Relaxed structures from a DFT study of CH2CCH2 adsorbed on Si-terminated MnP-type RhSi(011) (axes b < a < c)

They can include metastable forms and reference structures, such as a clean host or a free molecule. Learned potentials proposed many of the starting structures, and made any amorphous part.

A slab (C3H4Rh48Si48), relaxed in rev-vdW-DF2 with the first 48 atoms held:
103
Lattice="13.2151 0 0 -5.5688 11.9845 0 0 0 22.5" pbc="T T F"
Si 12.645 1.027 6
Si 5.431 1.414 6
Si 7.949 4.023 6
Si 0.735 4.41 6
Si 3.253 7.019 6
Si 9.255 7.406 6
Si -1.443 10.016 6
Si 4.559 10.403 6
Rh 10.353 0.718 6.726
Rh 1.421 2.201 6.726
Rh 5.657 3.714 6.726
Rh 9.94 5.197 6.726
Rh 0.961 6.71 6.726
Rh 5.244 8.194 6.726
Rh -3.735 9.707 6.726
Rh 0.548 11.19 6.726
Rh 3.475 0.243 6.992
Rh 7.711 1.756 6.992
Rh -1.221 3.239 6.992
Rh 3.015 4.752 6.992
Rh 7.298 6.235 6.992
Rh -1.681 7.748 6.992
Rh 2.602 9.231 6.992
Rh 6.838 10.744 6.992
Si 3.701 2.543 7.718
Si 9.702 2.93 7.718
Si -0.995 5.539 7.718
Si 5.006 5.926 7.718
Si 7.524 8.535 7.718
Si 0.31 8.922 7.718
Si 2.828 11.531 7.718
Si -4.386 11.918 7.718
Si 0.161 2.173 8.795
Si 6.162 2.559 8.795
Si 8.68 5.169 8.795
Si 1.466 5.556 8.795
Si 3.984 8.165 8.795
Si -3.23 8.552 8.795
Si -0.712 11.161 8.795
Si 5.289 11.548 8.795
Rh 6.848 0.35 9.521
Rh 11.084 1.863 9.521
Rh 2.152 3.346 9.521
Rh 6.388 4.859 9.521
Rh -2.544 6.343 9.521
Rh 1.692 7.856 9.521
Rh 5.975 9.339 9.521
Rh -3.004 10.852 9.521
Rh 4.226 1.407 9.743
Rh 8.437 2.924 9.733
Rh -0.468 4.392 9.729
Rh 8.066 7.397 9.68
Rh -0.952 8.913 9.735
Rh 3.353 10.383 9.725
Rh 3.758 5.95 9.789
Rh 7.566 11.897 9.753
Si 5.784 7.107 10.413
Si 9.124 0.708 10.473
Si 1.93 1.082 10.487
Si 4.424 3.711 10.534
Si 10.453 4.073 10.464
Si -0.282 6.697 10.477
Si 8.234 9.687 10.525
Si 1.051 10.077 10.474
Si 9.441 6.456 11.639
Si 5.602 0.477 11.672
Si 11.716 0.746 11.681
Si 0.938 3.445 11.675
Si 6.954 3.804 11.721
Si 2.25 6.727 11.653
Si 4.793 9.41 11.661
Si -2.406 9.775 11.675
Rh 7.145 6.151 12.062
Rh -1.382 3.147 12.24
Rh 2.431 9.137 12.213
Rh 3.309 0.164 12.268
Rh 7.708 1.576 12.253
Rh 3.014 4.537 12.312
Rh -1.694 7.565 12.261
Rh 6.817 10.509 12.34
Rh 4.449 7.091 12.401
Rh 0.713 1.148 12.499
Rh 5.027 2.648 12.546
Rh 9.222 4.151 12.47
Rh 0.298 5.617 12.503
Rh 8.823 8.597 12.53
Rh -0.164 10.151 12.499
Rh 4.136 11.602 12.486
Si 9.937 1.935 13.016
Si -2.008 5.32 13.029
Si 0.513 7.939 13.032
Si 1.834 11.326 13.008
Si 2.707 2.334 13.094
Si -4.165 10.913 13.071
Si 5.283 4.989 13.298
Si 6.552 8.182 13.269
C 5.334 7.324 14.476
H 3.861 8.923 14.495
C 4.039 7.848 14.584
C 5.588 5.898 14.975
H 3.254 7.277 15.093
H 6.618 5.744 15.327
H 4.881 5.629 15.776

A slab (C3H4Rh48Si48), relaxed in rev-vdW-DF2 with the first 48 atoms held:
103
Lattice="13.2151 0 0 -5.5688 11.9845 0 0 0 22.5" pbc="T T F"
Si 12.645 1.027 6
Si 5.431 1.414 6
Si 7.949 4.023 6
Si 0.735 4.41 6
Si 3.253 7.019 6
Si 9.255 7.406 6
Si -1.443 10.016 6
Si 4.559 10.403 6
Rh 10.353 0.718 6.726
Rh 1.421 2.201 6.726
Rh 5.657 3.714 6.726
Rh 9.94 5.197 6.726
Rh 0.961 6.71 6.726
Rh 5.244 8.194 6.726
Rh -3.735 9.707 6.726
Rh 0.548 11.19 6.726
Rh 3.475 0.243 6.992
Rh 7.711 1.756 6.992
Rh -1.221 3.239 6.992
Rh 3.015 4.752 6.992
Rh 7.298 6.235 6.992
Rh -1.681 7.748 6.992
Rh 2.602 9.231 6.992
Rh 6.838 10.744 6.992
Si 3.701 2.543 7.718
Si 9.702 2.93 7.718
Si -0.995 5.539 7.718
Si 5.006 5.926 7.718
Si 7.524 8.535 7.718
Si 0.31 8.922 7.718
Si 2.828 11.531 7.718
Si -4.386 11.918 7.718
Si 0.161 2.173 8.795
Si 6.162 2.559 8.795
Si 8.68 5.169 8.795
Si 1.466 5.556 8.795
Si 3.984 8.165 8.795
Si -3.23 8.552 8.795
Si -0.712 11.161 8.795
Si 5.289 11.548 8.795
Rh 6.848 0.35 9.521
Rh 11.084 1.863 9.521
Rh 2.152 3.346 9.521
Rh 6.388 4.859 9.521
Rh -2.544 6.343 9.521
Rh 1.692 7.856 9.521
Rh 5.975 9.339 9.521
Rh -3.004 10.852 9.521
Rh 8.441 2.922 9.738
Rh -0.468 4.392 9.728
Rh 3.742 5.912 9.737
Rh 8.051 7.404 9.75
Rh -0.951 8.918 9.74
Rh 3.353 10.385 9.729
Rh 7.56 11.898 9.712
Rh 4.226 1.394 9.763
Si 1.945 1.095 10.426
Si 9.111 0.712 10.487
Si 4.403 3.721 10.497
Si 10.451 4.083 10.478
Si -0.263 6.696 10.479
Si 5.753 7.077 10.491
Si 8.235 9.706 10.511
Si 1.064 10.07 10.464
Si 5.647 0.489 11.63
Si 11.658 0.775 11.641
Si -2.443 9.776 11.633
Si 0.97 3.435 11.709
Si 7.004 3.809 11.679
Si 9.432 6.479 11.678
Si 2.321 6.772 11.669
Si 4.742 9.455 11.671
Rh -1.373 3.157 12.24
Rh 3.359 0.126 12.268
Rh 0.666 1.125 12.31
Rh 7.705 1.597 12.29
Rh 3.01 4.572 12.305
Rh 7.141 6.179 12.287
Rh -1.682 7.577 12.254
Rh 2.431 9.158 12.254
Rh 6.826 10.564 12.289
Rh 4.994 2.631 12.476
Rh 9.241 4.17 12.498
Rh 0.323 5.63 12.501
Rh 4.537 7.163 12.506
Rh 8.854 8.676 12.54
Rh -0.173 10.158 12.469
Rh 4.129 11.635 12.511
Si 9.94 1.963 13.045
Si -1.977 5.34 13.024
Si 0.545 7.938 13.029
Si 1.839 11.331 13.027
Si 5.23 4.937 13.066
Si 6.523 8.347 13.068
Si 2.675 2.307 13.251
Si -4.223 10.993 13.266
H -1.504 10.315 14.437
C -1.662 11.404 14.426
C -2.977 11.909 14.387
H 4.693 0.015 14.904
C 2.355 1.344 14.91
H 1.326 1.501 15.267
H 3.056 1.587 15.725

A slab (C3H4Rh48Si48), relaxed in rev-vdW-DF2 with the first 48 atoms held:
103
Lattice="13.2151 0 0 -5.5688 11.9845 0 0 0 22.5" pbc="T T F"
Si 12.645 1.027 6
Si 5.431 1.414 6
Si 7.949 4.023 6
Si 0.735 4.41 6
Si 3.253 7.019 6
Si 9.255 7.406 6
Si -1.443 10.016 6
Si 4.559 10.403 6
Rh 10.353 0.718 6.726
Rh 1.421 2.201 6.726
Rh 5.657 3.714 6.726
Rh 9.94 5.197 6.726
Rh 0.961 6.71 6.726
Rh 5.244 8.194 6.726
Rh -3.735 9.707 6.726
Rh 0.548 11.19 6.726
Rh 3.475 0.243 6.992
Rh 7.711 1.756 6.992
Rh -1.221 3.239 6.992
Rh 3.015 4.752 6.992
Rh 7.298 6.235 6.992
Rh -1.681 7.748 6.992
Rh 2.602 9.231 6.992
Rh 6.838 10.744 6.992
Si 3.701 2.543 7.718
Si 9.702 2.93 7.718
Si -0.995 5.539 7.718
Si 5.006 5.926 7.718
Si 7.524 8.535 7.718
Si 0.31 8.922 7.718
Si 2.828 11.531 7.718
Si -4.386 11.918 7.718
Si 0.161 2.173 8.795
Si 6.162 2.559 8.795
Si 8.68 5.169 8.795
Si 1.466 5.556 8.795
Si 3.984 8.165 8.795
Si -3.23 8.552 8.795
Si -0.712 11.161 8.795
Si 5.289 11.548 8.795
Rh 6.848 0.35 9.521
Rh 11.084 1.863 9.521
Rh 2.152 3.346 9.521
Rh 6.388 4.859 9.521
Rh -2.544 6.343 9.521
Rh 1.692 7.856 9.521
Rh 5.975 9.339 9.521
Rh -3.004 10.852 9.521
Rh 4.224 1.395 9.731
Rh -0.457 4.396 9.699
Rh 3.744 5.918 9.734
Rh 8.049 7.384 9.732
Rh -0.952 8.909 9.729
Rh 3.351 10.388 9.736
Rh 7.564 11.911 9.732
Rh 8.452 2.956 9.774
Si 10.487 4.094 10.421
Si 9.128 0.711 10.509
Si 1.927 1.08 10.471
Si 4.412 3.703 10.476
Si -0.27 6.697 10.484
Si 5.753 7.074 10.482
Si 8.25 9.697 10.473
Si 1.054 10.07 10.487
Si 0.898 3.45 11.648
Si 5.614 0.445 11.672
Si 11.652 0.798 11.71
Si 6.94 3.741 11.653
Si 9.467 6.407 11.687
Si 2.293 6.78 11.672
Si 4.729 9.453 11.668
Si -2.381 9.76 11.662
Rh -1.412 3.151 12.138
Rh 7.692 1.532 12.246
Rh -1.69 7.548 12.244
Rh 3.302 0.158 12.251
Rh 2.995 4.567 12.258
Rh 7.126 6.137 12.252
Rh 2.429 9.149 12.261
Rh 6.831 10.561 12.254
Rh 9.132 4.073 12.424
Rh 0.692 1.154 12.479
Rh 4.986 2.622 12.498
Rh 0.303 5.613 12.492
Rh 4.529 7.152 12.498
Rh 8.835 8.609 12.483
Rh -0.167 10.141 12.501
Rh 4.144 11.626 12.524
Si 2.681 2.332 13.033
Si 5.211 4.939 13.042
Si 6.535 8.322 13.017
Si -4.157 10.923 13.025
Si 0.519 7.92 13.059
Si 1.828 11.327 13.081
Si -1.972 5.252 13.2
Si 9.964 1.958 13.276
C 9.493 4.125 14.442
H 9.799 6.214 14.843
C 9.597 2.776 15.025
C 10.257 5.22 14.953
H 8.604 2.352 15.244
H 10.269 2.677 15.894
H 10.797 5.095 15.903

A slab (C3H4Rh48Si48), relaxed in rev-vdW-DF2 with the first 48 atoms held:
103
Lattice="13.2151 0 0 -5.5688 11.9845 0 0 0 22.5" pbc="T T F"
Si 12.645 1.027 6
Si 5.431 1.414 6
Si 7.949 4.023 6
Si 0.735 4.41 6
Si 3.253 7.019 6
Si 9.255 7.406 6
Si -1.443 10.016 6
Si 4.559 10.403 6
Rh 10.353 0.718 6.726
Rh 1.421 2.201 6.726
Rh 5.657 3.714 6.726
Rh 9.94 5.197 6.726
Rh 0.961 6.71 6.726
Rh 5.244 8.194 6.726
Rh -3.735 9.707 6.726
Rh 0.548 11.19 6.726
Rh 3.475 0.243 6.992
Rh 7.711 1.756 6.992
Rh -1.221 3.239 6.992
Rh 3.015 4.752 6.992
Rh 7.298 6.235 6.992
Rh -1.681 7.748 6.992
Rh 2.602 9.231 6.992
Rh 6.838 10.744 6.992
Si 3.701 2.543 7.718
Si 9.702 2.93 7.718
Si -0.995 5.539 7.718
Si 5.006 5.926 7.718
Si 7.524 8.535 7.718
Si 0.31 8.922 7.718
Si 2.828 11.531 7.718
Si -4.386 11.918 7.718
Si 0.161 2.173 8.795
Si 6.162 2.559 8.795
Si 8.68 5.169 8.795
Si 1.466 5.556 8.795
Si 3.984 8.165 8.795
Si -3.23 8.552 8.795
Si -0.712 11.161 8.795
Si 5.289 11.548 8.795
Rh 6.848 0.35 9.521
Rh 11.084 1.863 9.521
Rh 2.152 3.346 9.521
Rh 6.388 4.859 9.521
Rh -2.544 6.343 9.521
Rh 1.692 7.856 9.521
Rh 5.975 9.339 9.521
Rh -3.004 10.852 9.521
Rh 4.224 1.397 9.734
Rh 8.442 2.915 9.748
Rh -0.471 4.39 9.734
Rh 3.752 5.908 9.733
Rh 8.044 7.389 9.74
Rh -0.952 8.912 9.727
Rh 3.351 10.379 9.722
Rh 7.57 11.912 9.737
Si 9.131 0.698 10.475
Si 1.93 1.09 10.486
Si 4.446 3.667 10.542
Si 10.461 4.078 10.473
Si -0.263 6.699 10.486
Si 5.749 7.079 10.487
Si 8.243 9.701 10.485
Si 1.076 10.069 10.466
Si 5.633 0.425 11.62
Si 7.01 3.845 11.619
Si -2.41 9.772 11.65
Si 11.69 0.798 11.678
Si 0.932 3.452 11.676
Si 9.439 6.473 11.669
Si 2.316 6.786 11.665
Si 4.723 9.474 11.667
Rh 3.324 0.168 12.246
Rh 7.632 1.651 12.293
Rh -1.382 3.157 12.269
Rh 3.042 4.559 12.258
Rh 7.137 6.179 12.294
Rh -1.679 7.567 12.265
Rh 2.418 9.162 12.265
Rh 6.824 10.588 12.268
Rh -0.191 10.132 12.409
Rh 0.725 1.172 12.509
Rh 9.237 4.17 12.476
Rh 0.331 5.631 12.503
Rh 4.534 7.178 12.507
Rh 8.827 8.647 12.51
Rh 4.073 11.634 12.494
Rh 5.084 2.619 12.771
Si 9.918 1.939 13.045
Si 5.225 4.986 13.03
Si -1.982 5.339 13.033
Si 6.523 8.362 13.046
Si 2.75 2.333 13.077
Si 0.547 7.951 13.058
Si -4.148 10.949 13.055
Si 1.772 11.309 13.253
C 6.662 1.664 14.143
H 6.757 3.763 14.689
C 6.694 0.287 14.779
C 6.263 2.798 14.836
H 0.165 11.932 15.203
H 7.445 0.305 15.588
H 5.737 2.683 15.792

A slab (C3H4Rh48Si48), relaxed in rev-vdW-DF2 with the first 48 atoms held:
103
Lattice="13.2151 0 0 -5.5688 11.9845 0 0 0 22.5" pbc="T T F"
Si 12.645 1.027 6
Si 5.431 1.414 6
Si 7.949 4.023 6
Si 0.735 4.41 6
Si 3.253 7.019 6
Si 9.255 7.406 6
Si -1.443 10.016 6
Si 4.559 10.403 6
Rh 10.353 0.718 6.726
Rh 1.421 2.201 6.726
Rh 5.657 3.714 6.726
Rh 9.94 5.197 6.726
Rh 0.961 6.71 6.726
Rh 5.244 8.194 6.726
Rh -3.735 9.707 6.726
Rh 0.548 11.19 6.726
Rh 3.475 0.243 6.992
Rh 7.711 1.756 6.992
Rh -1.221 3.239 6.992
Rh 3.015 4.752 6.992
Rh 7.298 6.235 6.992
Rh -1.681 7.748 6.992
Rh 2.602 9.231 6.992
Rh 6.838 10.744 6.992
Si 3.701 2.543 7.718
Si 9.702 2.93 7.718
Si -0.995 5.539 7.718
Si 5.006 5.926 7.718
Si 7.524 8.535 7.718
Si 0.31 8.922 7.718
Si 2.828 11.531 7.718
Si -4.386 11.918 7.718
Si 0.161 2.173 8.795
Si 6.162 2.559 8.795
Si 8.68 5.169 8.795
Si 1.466 5.556 8.795
Si 3.984 8.165 8.795
Si -3.23 8.552 8.795
Si -0.712 11.161 8.795
Si 5.289 11.548 8.795
Rh 6.848 0.35 9.521
Rh 11.084 1.863 9.521
Rh 2.152 3.346 9.521
Rh 6.388 4.859 9.521
Rh -2.544 6.343 9.521
Rh 1.692 7.856 9.521
Rh 5.975 9.339 9.521
Rh -3.004 10.852 9.521
Rh 4.225 1.395 9.729
Rh 8.437 2.922 9.727
Rh -0.473 4.394 9.735
Rh 3.744 5.921 9.738
Rh 8.046 7.387 9.731
Rh -0.957 8.909 9.721
Rh 7.568 11.908 9.736
Rh 3.35 10.377 9.754
Si 9.102 0.728 10.453
Si 1.933 1.081 10.477
Si 4.43 3.701 10.476
Si 10.446 4.079 10.488
Si -0.277 6.711 10.482
Si 5.757 7.072 10.472
Si 8.244 9.696 10.488
Si 1.062 10.079 10.451
Si 4.77 9.444 11.633
Si 5.643 0.428 11.698
Si 11.706 0.8 11.673
Si 0.906 3.447 11.663
Si 7.009 3.777 11.665
Si 9.431 6.45 11.67
Si 2.256 6.779 11.662
Si -2.406 9.758 11.656
Rh 3.323 0.149 12.244
Rh 7.696 1.562 12.255
Rh -1.393 3.155 12.273
Rh 3.003 4.57 12.25
Rh 7.126 6.155 12.261
Rh -1.698 7.551 12.267
Rh 2.485 9.106 12.29
Rh 6.83 10.571 12.279
Rh -0.17 10.113 12.392
Rh 4.124 11.609 12.404
Rh 0.723 1.157 12.499
Rh 5.013 2.627 12.493
Rh 9.227 4.157 12.502
Rh 0.303 5.621 12.467
Rh 4.525 7.153 12.481
Rh 8.823 8.629 12.51
Si 9.909 1.923 13.044
Si 2.715 2.334 13.028
Si 5.229 4.938 13.028
Si 6.526 8.326 13.046
Si -4.149 10.934 13.044
Si -1.999 5.334 13.062
Si 0.49 7.942 13.222
Si 1.806 11.32 13.229
C 2.278 9.087 14.321
H 2.03 6.999 14.79
C 1.589 7.996 14.933
C 2.269 10.435 14.92
H 3.302 10.794 15.084
H 1.682 10.543 15.848
H 1.147 8.14 15.929
